Relaxed structures from a DFT study of vanadium (V, which isn't a vacancy) on Cu's site in CuAl2 (I4/mcm)

They can include metastable forms and reference structures, such as a clean host or a free molecule. Learned potentials proposed many of the starting structures, and made any amorphous part.

A periodic cell (Al64Cu31V, net moment 1.7 μB), relaxed in r2SCAN:
96
Lattice="12.0016 0 0 0 12.0016 0 0 0 9.6007" pbc="T T T"
Al 2.082 0.983 0.006
Al 11.018 2.082 0.006
Al 0.983 9.919 0.006
Al 9.919 11.018 0.006
V 0 0 1.2
Cu 6.001 0 1.2
Cu 3.041 3.041 1.2
Cu 8.96 3.041 1.2
Cu 0 6.001 1.2
Cu 6.001 6.001 1.2
Cu 3.041 8.96 1.2
Cu 8.96 8.96 1.2
Al 3.98 0.976 2.42
Al 9.919 0.983 2.394
Al 6.961 2.039 2.409
Al 0.983 2.082 2.394
Al 5.061 3.966 2.407
Al 11.026 3.98 2.42
Al 2.039 5.04 2.409
Al 8.036 5.061 2.407
Al 3.966 6.941 2.407
Al 9.963 6.961 2.409
Al 0.976 8.022 2.42
Al 6.941 8.036 2.407
Al 11.018 9.919 2.394
Al 5.04 9.963 2.409
Al 2.082 11.018 2.394
Al 8.022 11.026 2.42
Cu 0 0 3.626
Cu 6.001 0 3.612
Cu 3.013 3.001 3.599
Cu 9.001 3.013 3.599
Cu 0 6.001 3.612
Cu 6.001 6.001 3.606
Cu 3.001 8.989 3.599
Cu 8.989 9.001 3.599
Al 2.051 0.967 4.806
Al 8.062 0.956 4.792
Al 5.059 2.057 4.811
Al 11.034 2.051 4.806
Al 0.956 3.94 4.792
Al 6.961 3.961 4.802
Al 3.961 5.04 4.802
Al 9.944 5.059 4.811
Al 2.057 6.943 4.811
Al 8.041 6.961 4.802
Al 5.04 8.041 4.802
Al 11.046 8.062 4.792
Al 6.943 9.944 4.811
Al 0.967 9.95 4.806
Al 3.94 11.046 4.792
Al 9.95 11.034 4.806
Cu 0 0 6
Cu 6.001 0 6
Cu 3.009 3.009 6
Cu 8.993 3.009 6
Cu 0 6.001 6
Cu 6.001 6.001 6
Cu 3.009 8.993 6
Cu 8.993 8.993 6
Al 3.94 0.956 7.209
Al 9.95 0.967 7.195
Al 0.967 2.051 7.195
Al 6.943 2.057 7.19
Al 11.046 3.94 7.209
Al 5.04 3.961 7.199
Al 8.041 5.04 7.199
Al 2.057 5.059 7.19
Al 9.944 6.943 7.19
Al 3.961 6.961 7.199
Al 6.961 8.041 7.199
Al 0.956 8.062 7.209
Al 5.059 9.944 7.19
Al 11.034 9.95 7.195
Al 2.051 11.034 7.195
Al 8.062 11.046 7.209
Cu 0 0 8.375
Cu 6.001 0 8.389
Cu 3.001 3.013 8.402
Cu 8.989 3.001 8.402
Cu 0 6.001 8.389
Cu 6.001 6.001 8.395
Cu 3.013 9.001 8.402
Cu 9.001 8.989 8.402
Al 8.022 0.976 9.581
Al 5.04 2.039 9.592
Al 0.976 3.98 9.581
Al 6.941 3.966 9.594
Al 9.963 5.04 9.592
Al 3.966 5.061 9.594
Al 8.036 6.941 9.594
Al 2.039 6.961 9.592
Al 5.061 8.036 9.594
Al 11.026 8.022 9.581
Al 6.961 9.963 9.592
Al 3.98 11.026 9.581

A periodic cell (Al64Cu31V, net moment 1 μB), relaxed in RPBE:
96
Lattice="12.2137 0 0 0 12.2137 0 0 0 9.8259" pbc="T T T"
Al 2.113 0.986 0.018
Al 11.228 2.113 0.018
Al 0.986 10.1 0.018
Al 10.1 11.228 0.018
V 0 0 1.228
Cu 6.107 0 1.228
Cu 3.095 3.095 1.228
Cu 9.119 3.095 1.228
Cu 0 6.107 1.228
Cu 6.107 6.107 1.228
Cu 3.095 9.119 1.228
Cu 9.119 9.119 1.228
Al 10.1 0.986 2.438
Al 0.986 2.113 2.438
Al 11.228 10.1 2.438
Al 2.113 11.228 2.438
Al 4.045 0.986 2.48
Al 7.078 2.081 2.467
Al 5.155 4.03 2.466
Al 11.228 4.045 2.48
Al 2.081 5.136 2.467
Al 8.184 5.155 2.466
Al 4.03 7.058 2.466
Al 10.133 7.078 2.467
Al 0.986 8.168 2.48
Al 7.058 8.184 2.466
Al 5.136 10.133 2.467
Al 8.168 11.228 2.48
Cu 0 0 3.703
Cu 6.107 0 3.698
Cu 3.059 3.05 3.681
Cu 9.163 3.059 3.681
Cu 0 6.107 3.698
Cu 6.107 6.107 3.692
Cu 3.05 9.155 3.681
Cu 9.155 9.163 3.681
Al 2.094 0.98 4.92
Al 8.21 0.966 4.902
Al 5.154 2.101 4.926
Al 11.234 2.094 4.92
Al 0.966 4.004 4.902
Al 7.08 4.023 4.914
Al 4.023 5.134 4.914
Al 10.112 5.154 4.926
Al 2.101 7.059 4.926
Al 8.191 7.08 4.914
Al 5.134 8.191 4.914
Al 11.247 8.21 4.902
Al 0.98 10.12 4.92
Al 7.059 10.112 4.926
Al 4.004 11.247 4.902
Al 10.12 11.234 4.92
Cu 0 0 6.141
Cu 6.107 0 6.141
Cu 3.062 3.062 6.141
Cu 9.151 3.062 6.141
Cu 0 6.107 6.141
Cu 6.107 6.107 6.141
Cu 3.062 9.151 6.141
Cu 9.151 9.151 6.141
Al 4.004 0.966 7.381
Al 10.12 0.98 7.362
Al 0.98 2.094 7.362
Al 7.059 2.101 7.357
Al 5.134 4.023 7.369
Al 11.247 4.004 7.381
Al 8.191 5.134 7.369
Al 2.101 5.154 7.357
Al 4.023 7.08 7.369
Al 10.112 7.059 7.357
Al 0.966 8.21 7.381
Al 7.08 8.191 7.369
Al 5.154 10.112 7.357
Al 11.234 10.12 7.362
Al 2.094 11.234 7.362
Al 8.21 11.247 7.381
Cu 0 0 8.579
Cu 6.107 0 8.584
Cu 3.05 3.059 8.601
Cu 9.155 3.05 8.601
Cu 0 6.107 8.584
Cu 6.107 6.107 8.59
Cu 3.059 9.163 8.601
Cu 9.163 9.155 8.601
Al 8.168 0.986 9.802
Al 5.136 2.081 9.815
Al 0.986 4.045 9.802
Al 7.058 4.03 9.816
Al 10.133 5.136 9.815
Al 4.03 5.155 9.816
Al 2.081 7.078 9.815
Al 8.184 7.058 9.816
Al 5.155 8.184 9.816
Al 11.228 8.168 9.802
Al 7.078 10.133 9.815
Al 4.045 11.228 9.802
